Relaxed structures from a DFT study of CH2CHCHCH2 adsorbed on Ru(10-15)

They can include metastable forms and reference structures, such as a clean host or a free molecule. Learned potentials proposed many of the starting structures, and made any amorphous part.

A slab (C4H6Ru80), relaxed in rev-vdW-DF2 with the first 40 atoms held:
90
Lattice="12.5651 0 0 -1.1695 10.7792 0 0 0 22.5" pbc="T T F"
Ru 6.883 0.747 6
Ru 6.591 3.442 6
Ru 6.299 6.136 6
Ru 6.006 8.831 6
Ru 0.308 0.034 6.134
Ru 0.016 2.728 6.134
Ru -0.276 5.423 6.134
Ru -0.569 8.118 6.134
Ru 4.544 1.856 6.804
Ru 4.252 4.551 6.804
Ru 3.96 7.246 6.804
Ru 3.667 9.941 6.804
Ru 10.535 1.143 6.937
Ru 10.242 3.838 6.937
Ru 9.95 6.533 6.937
Ru 9.657 9.227 6.937
Ru 2.498 0.271 7.607
Ru 2.205 2.966 7.607
Ru 1.913 5.661 7.607
Ru 1.621 8.355 7.607
Ru 8.196 2.252 7.741
Ru 7.903 4.947 7.741
Ru 7.611 7.642 7.741
Ru 7.318 10.337 7.741
Ru 0.159 1.381 8.411
Ru -0.134 4.075 8.411
Ru -0.426 6.77 8.411
Ru -0.718 9.465 8.411
Ru 6.149 0.667 8.544
Ru 5.857 3.362 8.544
Ru 5.564 6.057 8.544
Ru 5.272 8.752 8.544
Ru 10.385 2.49 9.214
Ru 10.092 5.185 9.214
Ru 9.8 7.88 9.214
Ru 9.508 10.574 9.214
Ru 3.81 1.777 9.348
Ru 3.518 4.471 9.348
Ru 3.225 7.166 9.348
Ru 2.933 9.861 9.348
Ru 8.347 0.906 10.011
Ru 8.051 3.6 10.014
Ru 7.762 6.296 10.018
Ru 7.471 8.994 10.015
Ru 1.769 0.19 10.113
Ru 1.468 2.886 10.109
Ru 1.177 5.581 10.111
Ru 0.892 8.277 10.114
Ru 5.997 2.017 10.793
Ru 5.707 4.715 10.777
Ru 5.417 7.408 10.77
Ru 5.125 10.097 10.787
Ru 11.97 1.297 10.933
Ru 11.676 3.992 10.933
Ru 11.384 6.689 10.934
Ru 11.092 9.384 10.935
Ru 3.623 3.109 11.612
Ru 3.335 5.816 11.622
Ru 3.933 0.431 11.662
Ru 9.624 2.409 11.746
Ru 9.324 5.103 11.748
Ru 9.038 7.797 11.745
Ru 3.06 8.496 11.655
Ru 8.752 10.49 11.745
Ru 1.581 1.533 12.324
Ru 1.283 4.226 12.321
Ru 0.993 6.922 12.325
Ru 0.7 9.617 12.329
Ru 7.545 0.831 12.47
Ru 7.287 3.518 12.456
Ru 6.974 6.219 12.46
Ru 6.674 8.917 12.468
Ru 11.887 2.652 13.077
Ru 11.595 5.347 13.079
Ru 11.304 8.041 13.079
Ru 11.012 10.738 13.078
Ru 4.449 10.041 13.218
Ru 5.318 1.915 13.261
Ru 4.974 4.623 13.269
Ru 4.696 7.335 13.286
C 4.951 3.39 15.117
C 5.503 4.715 15.324
C 4.649 5.875 15.311
H 5.629 2.553 15.403
H 3.907 3.215 15.403
C 5.123 7.234 15.394
H 6.569 4.84 15.538
H 3.577 5.705 15.458
H 6.183 7.384 15.623
H 4.46 7.954 15.887

A slab (C4H6Ru80), relaxed in rev-vdW-DF2 with the first 40 atoms held:
90
Lattice="12.5651 0 0 -1.1695 10.7792 0 0 0 22.5" pbc="T T F"
Ru 6.883 0.747 6
Ru 6.591 3.442 6
Ru 6.299 6.136 6
Ru 6.006 8.831 6
Ru 0.308 0.034 6.134
Ru 0.016 2.728 6.134
Ru -0.276 5.423 6.134
Ru -0.569 8.118 6.134
Ru 4.544 1.856 6.804
Ru 4.252 4.551 6.804
Ru 3.96 7.246 6.804
Ru 3.667 9.941 6.804
Ru 10.535 1.143 6.937
Ru 10.242 3.838 6.937
Ru 9.95 6.533 6.937
Ru 9.657 9.227 6.937
Ru 2.498 0.271 7.607
Ru 2.205 2.966 7.607
Ru 1.913 5.661 7.607
Ru 1.621 8.355 7.607
Ru 8.196 2.252 7.741
Ru 7.903 4.947 7.741
Ru 7.611 7.642 7.741
Ru 7.318 10.337 7.741
Ru 0.159 1.381 8.411
Ru -0.134 4.075 8.411
Ru -0.426 6.77 8.411
Ru -0.718 9.465 8.411
Ru 6.149 0.667 8.544
Ru 5.857 3.362 8.544
Ru 5.564 6.057 8.544
Ru 5.272 8.752 8.544
Ru 10.385 2.49 9.214
Ru 10.092 5.185 9.214
Ru 9.8 7.88 9.214
Ru 9.508 10.574 9.214
Ru 3.81 1.777 9.348
Ru 3.518 4.471 9.348
Ru 3.225 7.166 9.348
Ru 2.933 9.861 9.348
Ru 8.35 0.903 10.007
Ru 8.056 3.601 10.01
Ru 7.763 6.297 10.007
Ru 7.473 8.99 10.011
Ru 1.768 0.19 10.116
Ru 1.474 2.887 10.112
Ru 1.179 5.581 10.119
Ru 0.889 8.273 10.123
Ru 6.004 2.017 10.795
Ru 5.711 4.711 10.793
Ru 5.417 7.405 10.794
Ru 5.125 10.099 10.794
Ru 11.689 4.002 10.935
Ru 11.091 9.39 10.942
Ru 11.977 1.292 10.952
Ru 11.386 6.688 10.952
Ru 3.932 0.422 11.643
Ru 3.642 3.119 11.643
Ru 3.341 5.819 11.645
Ru 3.048 8.51 11.646
Ru 9.631 2.412 11.714
Ru 9.341 5.108 11.718
Ru 9.044 7.798 11.737
Ru 8.752 10.494 11.732
Ru 1.623 1.533 12.317
Ru 1.293 4.218 12.324
Ru 0.984 6.92 12.338
Ru 0.693 9.627 12.331
Ru 7.55 0.823 12.47
Ru 7.257 3.516 12.471
Ru 6.964 6.211 12.47
Ru 6.67 8.905 12.472
Ru 11.915 2.636 13.13
Ru 11.626 5.355 13.141
Ru 11.288 8.073 13.088
Ru 11.034 10.754 13.125
Ru 5.328 1.941 13.231
Ru 5.032 4.637 13.227
Ru 4.736 7.33 13.229
Ru 4.447 10.026 13.231
H 9.925 2.545 14.977
C 11.014 2.648 15.043
H 9.71 5.093 15.049
C 11.845 1.465 15.061
C 10.801 5.183 15.106
H 11.302 0.511 15.225
C 11.569 3.97 15.197
H 0.241 1.515 15.579
H 0.019 4.038 15.602
H 11.149 6.038 15.696

A slab (C4H6Ru80), relaxed in rev-vdW-DF2 with the first 40 atoms held:
90
Lattice="12.5651 0 0 -1.1695 10.7792 0 0 0 22.5" pbc="T T F"
Ru 6.883 0.747 6
Ru 6.591 3.442 6
Ru 6.299 6.136 6
Ru 6.006 8.831 6
Ru 0.308 0.034 6.134
Ru 0.016 2.728 6.134
Ru -0.276 5.423 6.134
Ru -0.569 8.118 6.134
Ru 4.544 1.856 6.804
Ru 4.252 4.551 6.804
Ru 3.96 7.246 6.804
Ru 3.667 9.941 6.804
Ru 10.535 1.143 6.937
Ru 10.242 3.838 6.937
Ru 9.95 6.533 6.937
Ru 9.657 9.227 6.937
Ru 2.498 0.271 7.607
Ru 2.205 2.966 7.607
Ru 1.913 5.661 7.607
Ru 1.621 8.355 7.607
Ru 8.196 2.252 7.741
Ru 7.903 4.947 7.741
Ru 7.611 7.642 7.741
Ru 7.318 10.337 7.741
Ru 0.159 1.381 8.411
Ru -0.134 4.075 8.411
Ru -0.426 6.77 8.411
Ru -0.718 9.465 8.411
Ru 6.149 0.667 8.544
Ru 5.857 3.362 8.544
Ru 5.564 6.057 8.544
Ru 5.272 8.752 8.544
Ru 10.385 2.49 9.214
Ru 10.092 5.185 9.214
Ru 9.8 7.88 9.214
Ru 9.508 10.574 9.214
Ru 3.81 1.777 9.348
Ru 3.518 4.471 9.348
Ru 3.225 7.166 9.348
Ru 2.933 9.861 9.348
Ru 8.349 0.904 10.011
Ru 8.054 3.597 10.009
Ru 7.763 6.296 10.009
Ru 7.472 8.993 10.011
Ru 1.766 0.187 10.119
Ru 1.473 2.884 10.12
Ru 1.181 5.574 10.115
Ru 0.891 8.273 10.116
Ru 6.003 2.015 10.797
Ru 5.712 4.707 10.794
Ru 5.416 7.402 10.794
Ru 5.128 10.101 10.795
Ru 11.682 3.998 10.922
Ru 11.389 6.706 10.938
Ru 11.091 9.376 10.945
Ru 11.967 1.302 10.959
Ru 3.929 0.426 11.643
Ru 3.632 3.119 11.646
Ru 3.343 5.816 11.648
Ru 3.049 8.511 11.644
Ru 9.638 2.411 11.72
Ru 9.333 5.101 11.705
Ru 9.042 7.794 11.728
Ru 8.757 10.491 11.741
Ru 1.578 1.53 12.329
Ru 1.288 4.216 12.326
Ru 1.023 6.92 12.313
Ru 0.695 9.61 12.329
Ru 7.552 0.819 12.473
Ru 7.255 3.515 12.473
Ru 6.963 6.209 12.471
Ru 6.673 8.901 12.471
Ru 11.926 2.657 13.141
Ru 11.585 5.364 13.13
Ru 11.328 8.04 13.127
Ru 11.021 10.709 13.093
Ru 5.325 1.94 13.231
Ru 5.032 4.637 13.229
Ru 4.737 7.332 13.232
Ru 4.446 10.025 13.23
H 9.895 4.07 14.923
C 10.984 6.527 14.979
C 10.981 4.025 15.06
H 9.894 6.545 15.079
C 11.559 2.719 15.248
C 11.66 5.275 15.259
H 11.487 7.427 15.389
H 10.864 1.916 15.52
H 0.111 5.276 15.664
H -0.038 2.665 15.76

A slab (C4H6Ru80), relaxed in rev-vdW-DF2 with the first 40 atoms held:
90
Lattice="12.5651 0 0 -1.1695 10.7792 0 0 0 22.5" pbc="T T F"
Ru 6.883 0.747 6
Ru 6.591 3.442 6
Ru 6.299 6.136 6
Ru 6.006 8.831 6
Ru 0.308 0.034 6.134
Ru 0.016 2.728 6.134
Ru -0.276 5.423 6.134
Ru -0.569 8.118 6.134
Ru 4.544 1.856 6.804
Ru 4.252 4.551 6.804
Ru 3.96 7.246 6.804
Ru 3.667 9.941 6.804
Ru 10.535 1.143 6.937
Ru 10.242 3.838 6.937
Ru 9.95 6.533 6.937
Ru 9.657 9.227 6.937
Ru 2.498 0.271 7.607
Ru 2.205 2.966 7.607
Ru 1.913 5.661 7.607
Ru 1.621 8.355 7.607
Ru 8.196 2.252 7.741
Ru 7.903 4.947 7.741
Ru 7.611 7.642 7.741
Ru 7.318 10.337 7.741
Ru 0.159 1.381 8.411
Ru -0.134 4.075 8.411
Ru -0.426 6.77 8.411
Ru -0.718 9.465 8.411
Ru 6.149 0.667 8.544
Ru 5.857 3.362 8.544
Ru 5.564 6.057 8.544
Ru 5.272 8.752 8.544
Ru 10.385 2.49 9.214
Ru 10.092 5.185 9.214
Ru 9.8 7.88 9.214
Ru 9.508 10.574 9.214
Ru 3.81 1.777 9.348
Ru 3.518 4.471 9.348
Ru 3.225 7.166 9.348
Ru 2.933 9.861 9.348
Ru 8.348 0.908 10.008
Ru 8.056 3.601 10.01
Ru 7.763 6.293 10.007
Ru 7.468 8.99 10.004
Ru 1.767 0.193 10.115
Ru 1.476 2.883 10.12
Ru 1.184 5.583 10.121
Ru 0.89 8.274 10.115
Ru 6.002 2.015 10.794
Ru 5.71 4.711 10.795
Ru 5.419 7.405 10.795
Ru 5.127 10.099 10.794
Ru 11.972 1.297 10.94
Ru 11.672 3.992 10.942
Ru 11.387 6.69 10.939
Ru 11.107 9.385 10.947
Ru 3.931 0.43 11.645
Ru 3.631 3.122 11.646
Ru 3.34 5.814 11.648
Ru 3.056 8.507 11.643
Ru 9.626 2.404 11.735
Ru 9.332 5.105 11.735
Ru 9.043 7.796 11.718
Ru 8.751 10.492 11.719
Ru 1.583 1.532 12.325
Ru 1.277 4.227 12.326
Ru 0.999 6.926 12.325
Ru 0.752 9.624 12.308
Ru 7.549 0.821 12.47
Ru 7.256 3.515 12.471
Ru 6.964 6.21 12.47
Ru 6.674 8.906 12.471
Ru 11.874 2.658 13.086
Ru 11.581 5.34 13.085
Ru 11.33 8.033 13.138
Ru 11.037 10.75 13.14
Ru 5.321 1.942 13.231
Ru 5.027 4.635 13.231
Ru 4.742 7.331 13.23
Ru 4.448 10.026 13.228
C 11.424 0.051 15.149
C 10.563 7.748 15.135
H 9.52 8.079 15.15
H 9.299 10.297 15.169
C -0.94 8.68 15.288
C -1.084 10.124 15.287
H 11.373 1.076 15.533
H 10.712 6.728 15.506
H 0.039 8.304 15.6
H -0.196 10.685 15.594

A slab (C4H6Ru80), relaxed in rev-vdW-DF2 with the first 40 atoms held:
90
Lattice="12.5651 0 0 -1.1695 10.7792 0 0 0 22.5" pbc="T T F"
Ru 6.883 0.747 6
Ru 6.591 3.442 6
Ru 6.299 6.136 6
Ru 6.006 8.831 6
Ru 0.308 0.034 6.134
Ru 0.016 2.728 6.134
Ru -0.276 5.423 6.134
Ru -0.569 8.118 6.134
Ru 4.544 1.856 6.804
Ru 4.252 4.551 6.804
Ru 3.96 7.246 6.804
Ru 3.667 9.941 6.804
Ru 10.535 1.143 6.937
Ru 10.242 3.838 6.937
Ru 9.95 6.533 6.937
Ru 9.657 9.227 6.937
Ru 2.498 0.271 7.607
Ru 2.205 2.966 7.607
Ru 1.913 5.661 7.607
Ru 1.621 8.355 7.607
Ru 8.196 2.252 7.741
Ru 7.903 4.947 7.741
Ru 7.611 7.642 7.741
Ru 7.318 10.337 7.741
Ru 0.159 1.381 8.411
Ru -0.134 4.075 8.411
Ru -0.426 6.77 8.411
Ru -0.718 9.465 8.411
Ru 6.149 0.667 8.544
Ru 5.857 3.362 8.544
Ru 5.564 6.057 8.544
Ru 5.272 8.752 8.544
Ru 10.385 2.49 9.214
Ru 10.092 5.185 9.214
Ru 9.8 7.88 9.214
Ru 9.508 10.574 9.214
Ru 3.81 1.777 9.348
Ru 3.518 4.471 9.348
Ru 3.225 7.166 9.348
Ru 2.933 9.861 9.348
Ru 8.344 0.91 10.005
Ru 8.059 3.602 10.011
Ru 7.761 6.292 10.005
Ru 7.468 8.99 10.007
Ru 1.766 0.188 10.121
Ru 1.478 2.885 10.116
Ru 1.185 5.583 10.116
Ru 0.889 8.278 10.121
Ru 6.004 2.015 10.794
Ru 5.712 4.712 10.795
Ru 5.419 7.406 10.794
Ru 5.124 10.1 10.794
Ru 11.968 1.297 10.947
Ru 11.383 6.691 10.946
Ru 11.11 9.386 10.912
Ru 11.675 3.993 10.95
Ru 3.639 3.123 11.643
Ru 3.346 5.816 11.644
Ru 3.924 0.425 11.65
Ru 9.631 2.402 11.74
Ru 9.336 5.109 11.742
Ru 9.04 7.802 11.715
Ru 3.047 8.511 11.65
Ru 8.747 10.487 11.713
Ru 1.594 1.553 12.32
Ru 1.294 4.231 12.317
Ru 1.011 6.91 12.322
Ru 0.719 9.62 12.317
Ru 7.55 0.82 12.47
Ru 7.257 3.516 12.472
Ru 6.966 6.211 12.471
Ru 6.67 8.906 12.469
Ru 11.911 2.671 13.09
Ru 11.617 5.338 13.089
Ru 11.284 8.05 13.127
Ru 10.993 10.737 13.124
Ru 5.322 1.942 13.229
Ru 5.032 4.637 13.231
Ru 4.739 7.331 13.23
Ru 4.447 10.027 13.232
C 10.436 8.654 15.128
C 10.283 10.097 15.131
H 9.5 8.088 15.184
H 9.251 10.459 15.195
C 12.508 0.262 15.264
C 11.658 7.944 15.277
H 0.015 8.467 15.542
H -0.218 10.72 15.536
H 12.254 1.27 15.607
H 11.61 6.913 15.642
